Relaxed structures from a DFT study of acetylacetone (enol) adsorbed on α-cristobalite SiO2(101) with 2.4 OSiMe3 and 2.4 OH per nm²

They can include metastable forms and reference structures, such as a clean host or a free molecule. Learned potentials proposed many of the starting structures, and made any amorphous part.

A slab (C17H56O66Si36), relaxed in r2SCAN+rVV10 with the first 40 atoms held:
175
Lattice="12.8567 0 0 -2.0524 12.6918 0 0 0 33" pbc="T T F"
H 7.08 2.814 5
H 3.353 5.987 5
H -0.375 9.16 5
H 8.755 12.333 5
H 1.73 0.184 5.474
H 10.859 3.357 5.474
H 7.132 6.53 5.474
H 3.405 9.703 5.474
O 5.86 1.102 6.332
O 2.133 4.275 6.332
O 11.262 7.448 6.332
O 7.535 10.621 6.332
Si 6.589 2.542 6.355
Si 2.862 5.715 6.355
Si -0.866 8.888 6.355
Si 8.264 12.061 6.355
Si 2.254 0.294 6.843
O 9.267 0.518 6.773
Si 11.383 3.467 6.843
O 5.539 3.691 6.773
Si 7.656 6.64 6.843
O 1.812 6.864 6.773
Si 3.929 9.813 6.843
O 10.941 10.037 6.773
O 0 2.816 6.898
O 9.129 5.989 6.898
O 5.402 9.162 6.898
O 1.675 12.335 6.898
Si 5.232 0.017 7.345
O 2.383 1.84 7.29
Si 1.505 3.19 7.345
O 11.512 5.013 7.29
Si 10.634 6.363 7.345
O 7.785 8.186 7.29
Si 6.907 9.536 7.345
O 4.058 11.358 7.29
O 7.806 2.577 7.414
O 4.078 5.75 7.414
O 0.351 8.923 7.414
O 9.48 12.096 7.414
Si 9.104 1.721 7.839
Si 5.376 4.891 7.85
Si 1.648 8.069 7.839
Si 10.778 11.236 7.85
O 10.41 2.671 7.866
O 6.681 5.844 7.866
O 2.957 9.015 7.866
O -0.772 12.189 7.864
O 5.274 0.645 8.831
O 1.532 3.828 8.837
O 10.676 6.992 8.832
O 6.936 10.133 8.856
O 8.887 1.123 9.318
O 5.179 4.296 9.339
O 1.425 7.49 9.325
O 10.585 10.639 9.336
O 0.473 1.883 10.2
O 9.563 5.085 10.227
O 2.168 11.394 10.244
Si 4.846 0.191 10.316
Si 1.105 3.364 10.325
Si 10.231 6.558 10.321
O 5.882 8.23 10.316
Si 6.527 9.711 10.363
O 11.098 0.593 10.674
O 3.625 6.936 10.671
O -0.083 10.117 10.748
Si 9.602 1.175 10.763
O 7.348 3.753 10.77
Si 5.838 4.318 10.815
Si 2.126 7.517 10.775
Si -1.597 10.679 10.806
O 3.723 1.198 10.886
O 9.138 7.593 10.893
O -0.001 4.362 10.961
O 5.419 10.737 10.952
O 6.129 0.266 11.289
Si 12.576 0.898 11.251
O 9.676 2.688 11.334
O 2.38 3.406 11.314
Si 8.851 4.075 11.276
O 11.514 6.579 11.299
Si 5.086 7.222 11.301
Si 1.405 10.422 11.297
O 5.892 5.826 11.409
O 2.201 9.016 11.393
O 7.793 9.773 11.36
O -1.522 12.2 11.36
O 8.732 0.258 11.761
Si 3.604 2.496 11.845
O 4.957 3.38 11.789
O 1.264 6.576 11.752
O 10.404 9.734 11.786
Si 5.318 12.084 11.84
Si -0.099 5.713 11.853
Si 9.038 8.88 11.883
O 12.586 1.576 12.723
H 12.256 2.474 12.824
O 8.896 4.68 12.781
O 4.993 7.804 12.815
O 1.424 11.067 12.788
H 8.463 5.523 12.944
H 4.536 8.639 12.949
H 1.096 11.966 12.896
O 3.332 1.968 13.34
O -0.306 5.35 13.408
O 8.822 8.337 13.374
O 5.085 11.727 13.395
H 0.013 8.455 13.516
H 7.351 2.153 13.553
O 9.031 11.748 13.617
H 8.107 12.045 13.735
H 11.171 8.149 13.889
H 5.718 1.64 13.971
H 10.246 2.036 13.962
H -1.173 12.207 13.995
H 6.303 9.691 14.06
H 6.733 6.207 14.232
C 6.745 1.688 14.335
H 3.778 4.897 14.276
C -0.671 8.066 14.276
H -1.697 10.576 14.382
H 0.852 3.572 14.452
H 2.243 6.738 14.595
C -1.743 11.613 14.716
C 9.708 12.101 14.741
Si 5.312 12.678 14.728
H 5.161 3.924 14.759
Si -0.193 6.338 14.753
Si 3.096 2.584 14.871
Si 8.099 8.188 14.857
O 6.942 12.681 14.945
C 10.018 2.184 15.018
C 4.116 4.14 14.988
H 8.229 5.684 15.044
C 7.448 6.447 15.024
C 6.714 9.403 15.026
H 0.734 1.919 15.056
H 9.103 2.773 15.095
H -0.586 8.722 15.146
H 6.767 2.348 15.205
C 1.283 2.859 15.154
C 1.554 6.427 15.384
H 10.834 2.754 15.463
H 7.067 10.312 15.515
H 5.901 8.976 15.619
C 11.239 0.145 15.733
C 9.896 0.827 15.713
H 10.534 5.462 15.678
H -1.276 11.705 15.696
H 3.257 0.316 15.831
H 1.911 5.487 15.799
H 3.414 11.597 15.849
H 4.074 4.588 15.984
C 11.558 5.572 16.039
H 6.902 6.369 15.969
C 3.653 1.3 16.096
H 9.712 9.567 16.113
C 4.433 11.861 16.139
H 4.735 1.219 16.167
H 1.122 3.239 16.167
H 1.602 7.182 16.174
H 10.185 7.861 16.203
C 9.338 8.544 16.199
H 11.929 4.577 16.296
H 4.951 10.946 16.425
H 11.879 0.371 16.578
H 11.539 6.165 16.956
H 4.377 12.506 17.017
C 9.356 0.99 17.128
H 3.271 1.549 17.09
H 8.396 1.512 17.12
H 8.834 8.462 17.167
H 9.231 0.017 17.605
H 10.052 1.583 17.725
